Relaxed structures from a DFT study of interstitial H in amorphous Ga-Zn oxide (Ga:Zn = 5:1)

They can include metastable forms and reference structures, such as a clean host or a free molecule. Learned potentials proposed many of the starting structures, and made any amorphous part.

A periodic cell (Ga60HO102Zn12, charge -1), relaxed in r2SCAN:
175
Lattice="12.7669 0 0 0 12.7669 0 0 0 12.7669" pbc="T T T"
O 5.471 11.536 0.015
Ga 3.638 7.056 0.073
O 12.22 12.142 0.089
O 10.907 3.931 0.186
O 0.785 5.171 0.217
O 7.557 0.535 0.332
O 0.542 2.195 0.341
O 11.982 9.182 0.267
Ga 5.91 9.802 0.34
Ga 11.783 1.101 0.54
Ga 1.201 8.979 0.491
O 2.69 0.266 0.734
Ga 7.151 2.307 0.658
Ga 1.273 11.786 0.656
Zn 10.928 10.829 0.793
O 10.553 6.512 0.946
O 4.631 8.572 0.914
O 5.901 3.943 1.039
O 2.822 3.099 1.226
O 7.568 9.79 1.202
Zn 4.441 12.535 1.305
O 8.085 5.97 1.355
Zn 8.26 11.819 1.393
O 3.022 6.106 1.559
Ga 1.751 1.601 1.703
Ga 11.467 7.99 1.723
O 0.556 7.654 1.788
Ga 4.499 3.037 1.9
Ga 1.1 5.891 1.948
O 1.627 10.289 1.852
Ga 11.195 3.626 1.98
O 0.622 0.121 2.179
O 5.193 1.375 2.187
O 11.074 1.794 2.166
O 10.152 9.345 2.216
Ga 6.669 5.237 2.263
O 7.879 2.238 2.423
O 12.73 4.337 2.632
Ga 9.634 6.141 2.626
O 10.075 11.955 2.61
Ga 4.866 8.2 2.716
Ga 8.143 8.879 2.725
O 5.35 6.429 2.774
O 4.384 11.304 2.937
O 9.827 4.341 2.993
O 7.165 12.123 3.045
Ga 6.697 1.1 3.275
Ga 3.67 5.635 3.317
O 11.239 7.001 3.346
Ga 2.767 10.453 3.276
O 6.29 9.108 3.401
O 4.308 3.886 3.539
Ga 10.431 0.74 3.585
O 1.569 2.084 3.619
O 8.503 7.255 3.609
O 1.779 5.542 3.697
O 3.388 8.735 3.707
Ga 5.999 10.897 3.741
O 7 4.328 3.844
Ga 10.263 10.504 3.802
Ga 0.911 0.34 3.946
Ga 8.594 3.3 3.959
Ga 0.778 3.736 4.223
O 8.667 9.658 4.431
O 1.919 11.665 4.535
O 11.981 0.427 4.626
O 9.195 1.6 4.665
O 11.742 9.762 4.678
Ga 11.823 7.894 4.801
O 6.257 1.784 4.934
Ga 5.513 3.579 4.948
O 3.811 6.264 5.096
O 11.985 3.137 5.251
Ga 8.754 7.978 5.423
O 6.542 11.079 5.505
O 10.042 11.556 5.453
Ga 1.96 6.126 5.601
Zn 3.806 8.336 5.615
O 9.063 4.06 5.677
O 0.483 7.29 5.708
O 1.634 4.297 5.841
O 10.468 7.509 6.045
O 3.763 10.294 6.042
Ga 8.384 10.986 6.112
Ga 12.153 1.424 6.208
O 4.144 2.558 6.218
Ga 11.687 10.888 6.311
Ga 2.179 11.147 6.331
Ga 10.693 3.789 6.389
O 7.517 7.041 6.354
O 6.037 4.457 6.478
Zn 8.624 1.406 6.677
Ga 5.558 1.467 6.701
O 1.184 1.605 6.733
Zn 7.873 5.186 6.654
Zn 5.068 6.074 6.691
O 0.735 10.065 6.67
Ga 2.456 2.957 6.838
Ga 5.282 10.911 6.818
O 2.548 7.389 7.015
O 5.103 8.014 6.993
O 8.42 9.337 7.054
O 12.23 12.5 7.168
O 10.62 2.018 7.282
Ga 1.003 8.377 7.412
O 8.175 12.343 7.398
O 5.051 12.637 7.435
Ga 6.793 8.349 7.617
O 6.997 2.063 7.653
O 11.091 5.037 7.666
Ga 11.078 6.888 7.705
O 2.487 12.257 7.739
O 10.955 10.203 7.872
Ga 0.914 0.241 8.293
O 6.072 10.12 8.259
O 2.464 3.717 8.497
O 12.59 7.492 8.481
Zn 6.52 3.696 8.594
O 8.068 4.846 8.588
O 4.545 5.915 8.573
Ga 3.485 7.486 8.735
Ga 9.524 9.323 8.723
O 9.743 7.441 8.879
Ga 3.976 12.498 9.007
Ga 11.015 1.515 9.136
O 2.036 8.834 9.054
Ga 7.523 11.936 9.079
O 7.11 7.564 9.244
O 0.088 1.583 9.273
Ga 11.6 11.09 9.414
Zn 10.918 4.484 9.484
O 0.591 11.515 9.542
Ga 3.494 4.813 9.609
O 3.433 1.278 9.677
Zn 1.084 3.19 9.696
Ga 8.44 6.261 9.664
O 8.368 10.4 9.675
O 2.339 6.3 9.841
O 10.583 12.609 9.797
O 10.018 2.813 9.907
O 3.545 10.954 9.933
O 4.539 8.362 9.998
Ga 5.222 10.095 9.991
O 5.809 11.988 10.003
O 5.214 3.801 10.131
O 10.777 9.74 10.326
Ga 1.827 10.3 10.267
Ga 1.034 7.48 10.39
O 7.937 0.343 10.495
O 12.513 4.215 10.559
H 0.38 8.999 10.694
Ga 5.979 7.422 10.755
Ga 4.24 2.34 10.863
O 9.833 5.318 11.048
O 2.755 3.547 11.143
O 7.429 6.212 11.33
O 12.184 6.895 11.257
O 6.416 9.271 11.4
Ga 9.502 12.764 11.371
Ga 11.196 8.418 11.473
Zn 8.466 9.75 11.535
Ga 6.376 0.086 11.671
Ga 9.671 3.195 11.7
Zn 6.252 4.625 11.76
O 4.903 6.246 11.813
O 9.401 8.099 11.889
Ga 11.921 5.226 12.009
O 5.416 1.656 12.071
O 2.133 7.821 12.141
O 1.66 10.488 12.11
O 10.291 1.42 12.23
O 7.906 3.395 12.159
Ga 8.993 6.378 12.486
O 9.352 11.287 12.475
Ga 1.658 3.632 12.605

A periodic cell (Ga60HO102Zn12, charge -1), relaxed in HSE06:
175
Lattice="12.7669 0 0 0 12.7669 0 0 0 12.7669" pbc="T T T"
O 5.482 11.536 0.016
Ga 3.651 7.068 0.091
O 12.227 12.159 0.111
O 10.91 3.932 0.192
O 0.8 5.152 0.227
O 7.559 0.539 0.317
O 0.55 2.192 0.347
O 11.977 9.183 0.285
Ga 5.921 9.8 0.33
Ga 11.78 1.119 0.524
Ga 1.188 8.985 0.501
Ga 7.148 2.306 0.647
O 2.689 0.265 0.734
Ga 1.275 11.791 0.661
Zn 10.931 10.839 0.798
O 4.649 8.574 0.919
O 5.896 3.95 1.04
O 10.537 6.52 0.964
O 2.83 3.086 1.236
O 7.581 9.786 1.18
O 8.08 5.959 1.347
Zn 4.442 12.535 1.305
Zn 8.256 11.825 1.386
O 3.027 6.117 1.567
Ga 1.752 1.593 1.71
Ga 11.458 7.989 1.728
O 0.547 7.647 1.782
O 1.641 10.291 1.845
Ga 4.506 3.044 1.907
Ga 11.193 3.629 1.986
Ga 1.103 5.891 1.95
O 0.646 0.114 2.194
O 5.201 1.384 2.173
O 11.078 1.796 2.157
O 10.152 9.351 2.228
Ga 6.666 5.239 2.265
O 7.87 2.244 2.411
O 12.721 4.341 2.641
Ga 9.629 6.141 2.622
O 10.079 11.952 2.623
Ga 4.882 8.206 2.72
Ga 8.161 8.894 2.715
O 5.349 6.434 2.785
O 9.826 4.344 2.994
O 4.383 11.321 2.951
O 7.158 12.133 3.036
Ga 6.696 1.108 3.264
Ga 3.666 5.641 3.322
Ga 2.772 10.463 3.276
O 11.235 7.016 3.356
O 6.305 9.132 3.368
O 4.319 3.899 3.538
Ga 10.437 0.743 3.575
O 1.565 2.086 3.623
O 8.506 7.265 3.59
O 1.778 5.527 3.69
O 3.407 8.755 3.698
Ga 6.003 10.907 3.736
O 7.003 4.321 3.837
Ga 10.269 10.505 3.814
Ga 0.914 0.343 3.956
Ga 8.595 3.298 3.951
Ga 0.777 3.738 4.223
O 8.677 9.65 4.434
O 1.914 11.662 4.542
O 11.981 0.445 4.621
O 9.189 1.593 4.644
O 11.751 9.77 4.688
Ga 11.847 7.903 4.8
O 6.236 1.782 4.92
Ga 5.518 3.58 4.945
O 3.779 6.28 5.097
O 11.99 3.145 5.265
Ga 8.781 7.968 5.4
O 6.547 11.078 5.497
O 10.042 11.542 5.464
Ga 1.957 6.131 5.601
Zn 3.795 8.354 5.615
O 9.06 4.029 5.679
O 0.52 7.315 5.693
O 1.631 4.306 5.842
O 10.493 7.524 6.036
O 3.755 10.302 6.055
Ga 8.385 10.981 6.118
Ga 12.154 1.428 6.207
O 4.136 2.559 6.217
Ga 11.684 10.881 6.324
Ga 2.174 11.147 6.335
Ga 10.689 3.78 6.392
O 7.615 7.021 6.381
O 6.019 4.473 6.465
Zn 8.617 1.4 6.672
Ga 5.539 1.457 6.683
O 1.18 1.608 6.728
Zn 7.869 5.157 6.656
Zn 5.059 6.098 6.684
O 0.739 10.062 6.694
Ga 2.448 2.958 6.831
O 5.206 8.029 6.848
Ga 5.29 10.896 6.808
O 2.561 7.43 7.05
O 8.432 9.344 7.058
O 12.237 12.498 7.151
O 10.624 2.011 7.283
Ga 0.99 8.376 7.433
O 8.165 12.337 7.401
O 5.039 12.627 7.416
O 6.975 2.061 7.627
Ga 6.828 8.34 7.592
O 11.061 5.036 7.662
Ga 11.055 6.885 7.696
O 2.474 12.26 7.739
O 10.954 10.215 7.887
O 6.073 10.112 8.249
Ga 0.902 0.233 8.287
O 2.459 3.704 8.496
O 12.566 7.479 8.458
Zn 6.519 3.678 8.595
O 8.052 4.837 8.599
O 4.5 5.93 8.552
Ga 9.528 9.321 8.726
Ga 3.418 7.46 8.793
O 9.73 7.438 8.879
Ga 3.978 12.495 8.991
Ga 11.013 1.515 9.138
O 1.973 8.806 9.14
Ga 7.522 11.916 9.079
O 7.089 7.551 9.226
O 0.083 1.572 9.264
Ga 11.589 11.091 9.432
Zn 10.917 4.488 9.488
O 0.581 11.511 9.545
Ga 3.491 4.796 9.592
O 3.455 1.268 9.677
Zn 1.089 3.167 9.709
Ga 8.42 6.263 9.653
O 8.364 10.386 9.678
O 10.585 12.615 9.809
O 10.023 2.811 9.907
O 2.323 6.271 9.885
O 3.546 10.947 9.905
O 4.537 8.361 9.961
Ga 5.225 10.09 9.967
O 5.807 11.979 9.995
O 5.196 3.812 10.126
O 10.769 9.737 10.329
Ga 1.832 10.327 10.276
O 7.931 0.326 10.49
Ga 1.042 7.474 10.461
O 12.51 4.197 10.557
Ga 5.974 7.434 10.743
H 0.313 8.97 10.764
Ga 4.242 2.338 10.859
O 2.748 3.522 11.145
O 9.823 5.3 11.058
O 7.433 6.229 11.322
O 12.182 6.867 11.28
Ga 9.493 0.012 11.376
O 6.399 9.27 11.386
Ga 11.225 8.418 11.469
Zn 8.491 9.745 11.539
Ga 6.373 0.083 11.663
Ga 9.666 3.218 11.693
Zn 6.257 4.644 11.765
O 4.909 6.272 11.816
O 9.426 8.093 11.887
Ga 11.943 5.195 12.011
O 5.427 1.659 12.053
O 1.643 10.492 12.108
O 10.29 1.435 12.222
O 7.901 3.396 12.156
O 2.141 7.83 12.165
Ga 9 6.381 12.482
O 9.362 11.3 12.474
Ga 1.677 3.619 12.62

A periodic cell (Ga60HO102Zn12, charge +1), relaxed in r2SCAN:
175
Lattice="12.7669 0 0 0 12.7669 0 0 0 12.7669" pbc="T T T"
O 5.461 11.535 0.006
O 12.245 12.181 0.106
O 11.017 3.899 0.177
O 0.8 5.216 0.21
Ga 3.717 7.043 0.163
O 7.596 0.522 0.313
O 11.996 9.221 0.314
O 0.574 2.2 0.35
Ga 5.907 9.81 0.351
Ga 11.798 1.139 0.526
Ga 7.179 2.301 0.632
Ga 1.212 8.993 0.589
O 2.71 0.272 0.699
Ga 1.28 11.809 0.68
Zn 10.962 10.886 0.835
O 10.596 6.521 0.925
O 4.67 8.552 0.946
O 5.91 3.978 1.027
O 7.596 9.78 1.138
O 2.837 3.111 1.256
O 8.101 5.979 1.331
Zn 4.452 12.554 1.314
Zn 8.297 11.824 1.394
O 3.045 6.088 1.586
Ga 1.782 1.596 1.714
Ga 11.48 7.999 1.747
O 0.577 7.661 1.819
Ga 4.524 3.064 1.907
O 1.683 10.311 1.864
Ga 11.227 3.62 1.981
Ga 1.102 5.884 1.961
O 0.686 0.11 2.212
O 5.215 1.396 2.18
O 11.109 1.789 2.172
O 10.148 9.332 2.228
Ga 6.686 5.258 2.263
O 7.9 2.236 2.394
O 12.76 4.331 2.636
Ga 9.658 6.137 2.611
O 10.114 11.934 2.602
Ga 8.184 8.89 2.686
Ga 4.906 8.212 2.759
O 5.359 6.435 2.854
O 9.845 4.34 2.964
O 4.411 11.329 2.951
O 7.2 12.126 3.031
Ga 6.725 1.101 3.256
Ga 2.8 10.482 3.304
Ga 3.672 5.645 3.357
O 11.263 6.996 3.353
O 6.338 9.139 3.368
Ga 10.459 0.727 3.577
O 1.593 2.077 3.642
O 4.314 3.903 3.556
O 8.501 7.247 3.565
O 1.788 5.545 3.697
O 3.413 8.755 3.711
Ga 6.032 10.918 3.737
O 7.014 4.315 3.818
Ga 10.286 10.494 3.816
Ga 8.615 3.291 3.926
Ga 0.944 0.336 3.981
Ga 0.763 3.693 4.23
O 8.684 9.647 4.43
O 11.998 0.397 4.628
O 9.206 1.585 4.64
O 1.927 11.641 4.574
O 11.775 9.762 4.696
Ga 11.859 7.892 4.812
O 6.273 1.766 4.924
Ga 5.55 3.549 4.913
O 11.962 3.111 5.235
O 3.714 6.317 5.177
Ga 8.755 7.952 5.361
O 10.053 11.556 5.447
O 6.567 11.074 5.502
O 9.051 4.052 5.642
Ga 1.87 6.112 5.552
Zn 3.72 8.369 5.618
O 0.541 7.341 5.728
O 1.601 4.293 5.853
O 10.453 7.491 5.99
O 3.786 10.291 6.092
Ga 8.409 10.968 6.111
Ga 12.127 1.411 6.199
O 4.142 2.556 6.211
O 7.526 7.037 6.33
Ga 11.695 10.898 6.315
Ga 10.665 3.762 6.37
Ga 2.186 11.127 6.364
O 6.06 4.415 6.456
Zn 8.629 1.368 6.641
Zn 7.878 5.167 6.64
Zn 5.062 5.973 6.613
Ga 5.565 1.484 6.69
O 1.166 1.599 6.71
Ga 2.448 2.942 6.823
O 0.73 10.087 6.793
Ga 5.315 10.95 6.815
O 5.124 7.933 6.972
O 8.441 9.335 7.07
O 2.537 7.693 7.195
O 12.205 12.51 7.19
O 10.588 2.003 7.27
O 8.189 12.316 7.405
O 5.072 12.657 7.444
O 7.018 2.035 7.648
O 11.015 5.014 7.641
Ga 0.898 8.428 7.62
Ga 6.85 8.356 7.575
Ga 10.977 6.857 7.651
O 2.494 12.29 7.731
O 10.944 10.238 7.875
O 6.038 10.055 8.236
Ga 0.913 0.277 8.261
O 12.47 7.391 8.437
Ga 3.893 7.629 8.425
O 2.461 3.627 8.517
O 4.409 5.875 8.521
Zn 6.586 3.615 8.646
O 8.062 4.831 8.584
Ga 9.564 9.333 8.748
O 9.667 7.443 8.861
Ga 3.983 12.516 8.981
Ga 10.978 1.522 9.115
Ga 7.58 11.936 9.098
O 6.976 7.508 9.2
O 0.051 1.586 9.261
Ga 11.61 11.149 9.392
Zn 11.038 4.516 9.473
O 1.537 8.852 9.53
Ga 3.517 4.708 9.585
Ga 8.367 6.291 9.598
O 0.588 11.628 9.578
O 8.385 10.373 9.718
O 3.415 1.225 9.771
Zn 1.153 3.012 9.801
O 3.549 10.923 9.836
O 10.549 12.625 9.794
O 10.114 2.883 9.934
O 4.443 8.363 9.979
Ga 5.24 10.099 9.982
O 5.837 11.955 9.999
O 5.207 3.781 10.134
H 1.192 5.303 10.095
O 2.021 5.889 10.051
O 10.924 9.717 10.297
Ga 1.836 10.492 10.328
O 7.945 0.361 10.492
O 12.694 4.409 10.497
Ga 1.252 7.442 10.662
Ga 5.953 7.427 10.771
Ga 4.249 2.303 10.921
O 10.01 5.359 11.128
O 2.748 3.473 11.175
O 7.468 6.204 11.294
O 12.328 7.08 11.342
Ga 9.5 0.017 11.395
O 6.358 9.245 11.389
Ga 11.155 8.467 11.548
Zn 8.436 9.771 11.603
Ga 6.397 0.071 11.672
Ga 9.727 3.222 11.723
Zn 6.287 4.616 11.771
O 4.9 6.246 11.793
O 9.383 8.117 11.891
Ga 11.906 5.317 12.007
O 5.479 1.665 12.087
O 1.564 10.467 12.125
O 10.298 1.437 12.234
O 7.948 3.415 12.153
O 2.216 7.857 12.23
Ga 9.012 6.378 12.473
O 9.393 11.289 12.476
Ga 1.667 3.655 12.653

A periodic cell (Ga60HO102Zn12, charge +1), relaxed in HSE06:
175
Lattice="12.7669 0 0 0 12.7669 0 0 0 12.7669" pbc="T T T"
O 5.477 11.539 0.009
O 12.244 12.179 0.121
O 11.033 3.888 0.191
O 0.807 5.191 0.216
Ga 3.742 7.061 0.173
O 7.596 0.532 0.306
O 12.002 9.211 0.319
Ga 5.925 9.816 0.35
O 0.579 2.185 0.357
Ga 11.799 1.136 0.531
Ga 7.191 2.307 0.628
Ga 1.214 8.993 0.603
O 2.706 0.256 0.723
Ga 1.275 11.801 0.694
Zn 10.96 10.88 0.837
O 10.592 6.528 0.937
O 5.914 3.98 1.023
O 4.694 8.562 0.957
O 7.607 9.785 1.138
O 2.84 3.091 1.254
O 8.102 5.969 1.317
Zn 4.456 12.547 1.32
Zn 8.294 11.836 1.396
O 3.064 6.092 1.576
Ga 1.78 1.581 1.719
O 0.577 7.648 1.813
Ga 11.482 7.997 1.754
Ga 4.528 3.065 1.895
Ga 1.117 5.88 1.944
O 1.688 10.304 1.876
Ga 11.225 3.614 1.989
O 0.678 0.1 2.215
O 5.221 1.403 2.164
O 11.106 1.784 2.175
O 10.162 9.342 2.236
Ga 6.69 5.259 2.257
O 7.895 2.241 2.391
Ga 9.662 6.137 2.601
O 10.107 11.933 2.623
O 12.753 4.32 2.651
Ga 8.201 8.903 2.683
Ga 4.926 8.22 2.767
O 5.367 6.441 2.859
O 9.845 4.343 2.962
O 4.414 11.331 2.963
O 7.188 12.138 3.028
Ga 6.719 1.109 3.247
Ga 3.682 5.65 3.345
Ga 2.811 10.479 3.31
O 11.26 7.012 3.361
O 6.355 9.154 3.358
O 4.33 3.913 3.537
O 8.509 7.253 3.543
Ga 10.455 0.728 3.58
O 1.584 2.049 3.64
O 1.805 5.524 3.654
O 3.434 8.76 3.712
Ga 6.037 10.923 3.74
O 7.021 4.311 3.805
Ga 10.291 10.494 3.831
Ga 8.62 3.293 3.922
Ga 0.929 0.312 3.979
Ga 0.735 3.643 4.222
O 8.695 9.636 4.433
O 11.991 0.401 4.631
O 9.199 1.586 4.634
O 1.92 11.63 4.575
O 11.774 9.763 4.713
Ga 11.875 7.895 4.819
O 6.248 1.764 4.911
Ga 5.556 3.548 4.892
O 11.947 3.096 5.25
O 3.67 6.318 5.176
Ga 8.772 7.942 5.336
Ga 1.831 6.075 5.474
O 6.576 11.073 5.502
O 10.05 11.54 5.465
O 9.052 4.048 5.639
Zn 3.692 8.377 5.629
O 0.57 7.339 5.707
O 1.582 4.269 5.814
O 10.462 7.494 5.986
O 3.792 10.315 6.068
Ga 8.408 10.966 6.127
Ga 12.118 1.403 6.207
O 4.125 2.56 6.206
O 7.559 7.046 6.326
Ga 11.688 10.889 6.334
Ga 10.654 3.753 6.382
O 6.038 4.428 6.423
Ga 2.184 11.118 6.364
Zn 8.617 1.366 6.647
Zn 7.854 5.162 6.613
Zn 5.003 5.957 6.607
Ga 5.54 1.488 6.678
O 1.155 1.592 6.714
Ga 2.432 2.935 6.81
O 0.723 10.094 6.804
Ga 5.316 10.96 6.806
O 5.138 7.92 6.945
O 8.439 9.344 7.083
O 2.56 7.81 7.235
O 12.197 12.507 7.19
O 10.583 1.998 7.281
O 8.174 12.316 7.414
O 5.054 12.66 7.434
O 6.993 2.043 7.625
O 11.005 5.012 7.644
Ga 10.971 6.853 7.642
Ga 6.852 8.358 7.551
Ga 0.908 8.457 7.671
O 2.478 12.277 7.736
O 10.942 10.244 7.898
O 6.015 10.047 8.222
Ga 0.898 0.262 8.261
O 12.465 7.391 8.408
Ga 3.93 7.656 8.416
O 2.446 3.635 8.499
O 4.375 5.887 8.508
Zn 6.585 3.607 8.65
O 8.043 4.837 8.566
Ga 9.56 9.33 8.748
O 9.661 7.439 8.856
Ga 3.971 12.512 8.972
Ga 10.981 1.52 9.124
Ga 7.585 11.93 9.108
O 6.951 7.517 9.181
O 0.05 1.579 9.255
Ga 11.599 11.145 9.419
Zn 11.041 4.522 9.48
Ga 3.501 4.709 9.564
Ga 8.332 6.307 9.555
O 1.49 8.863 9.58
O 0.577 11.624 9.589
O 8.385 10.367 9.719
O 3.435 1.231 9.751
Zn 1.15 3.009 9.792
O 3.545 10.931 9.848
O 10.551 12.629 9.811
O 10.129 2.883 9.943
O 4.451 8.375 9.982
Ga 5.242 10.107 9.977
O 5.843 11.95 9.995
O 5.191 3.798 10.125
H 1.194 5.298 10.123
O 2.021 5.88 10.078
O 10.918 9.707 10.31
Ga 1.833 10.503 10.348
O 7.944 0.354 10.496
O 12.703 4.405 10.499
Ga 1.271 7.437 10.696
Ga 5.965 7.45 10.776
Ga 4.25 2.311 10.904
O 2.738 3.454 11.169
O 10.042 5.341 11.161
O 7.49 6.211 11.266
Ga 9.495 0.029 11.407
O 12.343 7.069 11.355
O 6.363 9.254 11.389
Ga 11.168 8.453 11.553
Zn 8.462 9.771 11.605
Ga 6.394 0.077 11.669
Ga 9.741 3.232 11.73
Zn 6.298 4.632 11.772
O 4.935 6.277 11.813
O 9.399 8.11 11.898
Ga 11.918 5.299 12.008
O 5.484 1.673 12.061
O 1.564 10.468 12.142
O 10.304 1.442 12.237
O 7.96 3.42 12.155
O 2.232 7.864 12.251
Ga 9.023 6.373 12.464
O 9.396 11.301 12.48
Ga 1.674 3.633 12.655

A periodic cell (Ga60HO102Zn12, charge +1), relaxed in r2SCAN:
175
Lattice="12.7669 0 0 0 12.7669 0 0 0 12.7669" pbc="T T T"
O 5.451 11.529 0.041
O 12.257 12.168 0.131
O 10.979 3.891 0.189
O 0.814 5.237 0.176
Ga 3.776 7.032 0.222
O 7.612 0.503 0.292
O 12.024 9.2 0.284
O 0.558 2.21 0.359
Ga 5.896 9.802 0.358
Ga 11.789 1.127 0.531
Ga 7.163 2.274 0.641
Ga 1.236 8.996 0.635
O 2.704 0.279 0.769
Zn 10.964 10.866 0.813
Ga 1.276 11.817 0.765
O 10.598 6.504 0.882
O 5.91 3.964 1.029
O 4.658 8.57 0.996
O 7.596 9.76 1.13
O 2.833 3.116 1.236
O 8.099 5.986 1.319
Zn 4.451 12.553 1.345
Zn 8.303 11.818 1.39
O 3.05 6.068 1.61
Ga 1.765 1.626 1.73
Ga 11.475 7.979 1.702
O 0.57 7.645 1.835
Ga 4.52 3.044 1.891
O 1.648 10.305 1.948
Ga 11.226 3.611 1.985
Ga 1.113 5.868 1.959
O 0.656 0.145 2.245
O 5.24 1.391 2.181
O 11.106 1.783 2.182
Ga 6.692 5.24 2.248
O 10.164 9.328 2.212
O 7.916 2.214 2.396
O 12.761 4.34 2.618
Ga 9.63 6.124 2.584
O 10.113 11.941 2.601
Ga 8.18 8.881 2.679
O 5.374 6.43 2.82
Ga 4.909 8.208 2.803
O 9.837 4.335 2.947
O 4.42 11.328 2.975
O 7.214 12.114 3.033
Ga 6.742 1.091 3.269
Ga 3.702 5.614 3.346
O 11.23 6.958 3.295
Ga 2.813 10.492 3.349
O 6.348 9.134 3.387
O 4.329 3.873 3.547
Ga 10.455 0.728 3.593
O 8.49 7.245 3.561
O 1.598 2.115 3.65
O 1.808 5.494 3.708
Ga 6.043 10.915 3.747
O 7.027 4.303 3.805
O 3.433 8.769 3.776
Ga 10.268 10.502 3.803
Ga 8.628 3.293 3.93
Ga 0.947 0.383 4.008
Ga 0.781 3.736 4.233
O 8.678 9.649 4.42
O 1.968 11.711 4.585
O 11.997 0.404 4.66
O 9.214 1.602 4.662
Ga 11.753 7.882 4.736
O 11.73 9.75 4.712
O 6.279 1.742 4.934
Ga 5.563 3.528 4.905
O 3.791 6.312 5.133
O 11.983 3.144 5.238
Ga 8.693 7.96 5.367
O 10.029 11.584 5.428
O 0.547 7.332 5.508
O 6.559 11.072 5.514
O 9.103 4.12 5.616
Ga 1.968 6.098 5.556
Zn 3.801 8.38 5.675
O 1.606 4.315 5.892
O 10.405 7.44 5.954
O 3.769 10.311 6.134
Ga 8.403 10.967 6.125
Ga 12.128 1.447 6.215
O 4.156 2.554 6.21
O 7.433 7.044 6.31
Ga 11.665 10.965 6.303
Ga 10.695 3.809 6.376
O 6.105 4.4 6.421
Ga 2.21 11.224 6.375
Zn 7.9 5.179 6.621
Zn 5.182 6.026 6.571
Zn 8.628 1.37 6.678
Ga 5.574 1.484 6.71
O 1.175 1.608 6.692
O 0.744 10.157 6.716
Ga 2.467 2.943 6.822
Ga 5.309 10.973 6.832
O 2.484 7.539 7.131
O 5.044 7.933 7.087
Ga 0.85 8.366 7.066
O 8.419 9.308 7.057
O 12.198 12.545 7.226
O 10.591 2.048 7.276
O 8.162 12.304 7.421
O 5.061 12.668 7.484
Ga 10.964 6.89 7.641
Ga 6.785 8.359 7.605
O 7.023 2.057 7.656
O 11.112 5.059 7.653
O 10.87 10.327 7.847
O 2.487 12.347 7.769
O 12.419 7.75 8.234
Ga 0.911 0.336 8.302
O 6.071 10.101 8.253
O 4.598 5.709 8.446
O 2.493 3.606 8.522
Zn 6.554 3.679 8.601
O 8.09 4.852 8.558
Ga 3.692 7.315 8.582
Ga 9.56 9.332 8.736
O 9.697 7.443 8.872
Ga 3.973 12.492 9.042
Ga 10.977 1.554 9.133
Ga 7.505 11.866 9.094
O 7.025 7.547 9.226
O 0.049 1.667 9.254
H 0.38 8.674 9.368
Ga 11.564 11.197 9.367
Zn 10.945 4.523 9.482
Ga 3.569 4.682 9.588
Ga 8.38 6.29 9.609
O 0.555 11.645 9.593
Zn 1.058 3.244 9.717
O 8.399 10.358 9.73
O 2.495 6.245 9.81
O 3.457 10.835 9.787
O 10.528 12.662 9.812
O 3.385 1.167 9.878
O 10.038 2.874 9.931
O 4.442 8.304 9.943
O 1.228 8.812 9.875
Ga 5.167 10.037 9.961
O 5.747 11.912 10.027
O 5.242 3.74 10.163
O 10.979 9.692 10.241
Ga 1.764 10.537 10.422
O 7.879 0.298 10.485
O 12.571 4.39 10.536
Ga 1.348 7.155 10.842
Ga 5.953 7.419 10.769
Ga 4.235 2.306 10.952
O 9.958 5.358 11.114
O 2.779 3.555 11.172
O 7.464 6.2 11.289
O 12.322 7.018 11.297
Ga 9.442 0.021 11.401
O 6.323 9.241 11.393
Ga 11.192 8.455 11.512
Zn 8.422 9.753 11.609
Ga 6.357 0.049 11.685
Ga 9.705 3.201 11.733
Zn 6.298 4.598 11.771
O 4.955 6.249 11.858
O 9.413 8.121 11.869
Ga 11.861 5.298 12.025
O 5.46 1.647 12.127
O 10.288 1.421 12.236
O 7.934 3.394 12.169
O 1.64 10.492 12.223
O 2.25 7.826 12.322
Ga 9.002 6.389 12.455
O 9.396 11.274 12.467
Ga 1.655 3.651 12.619
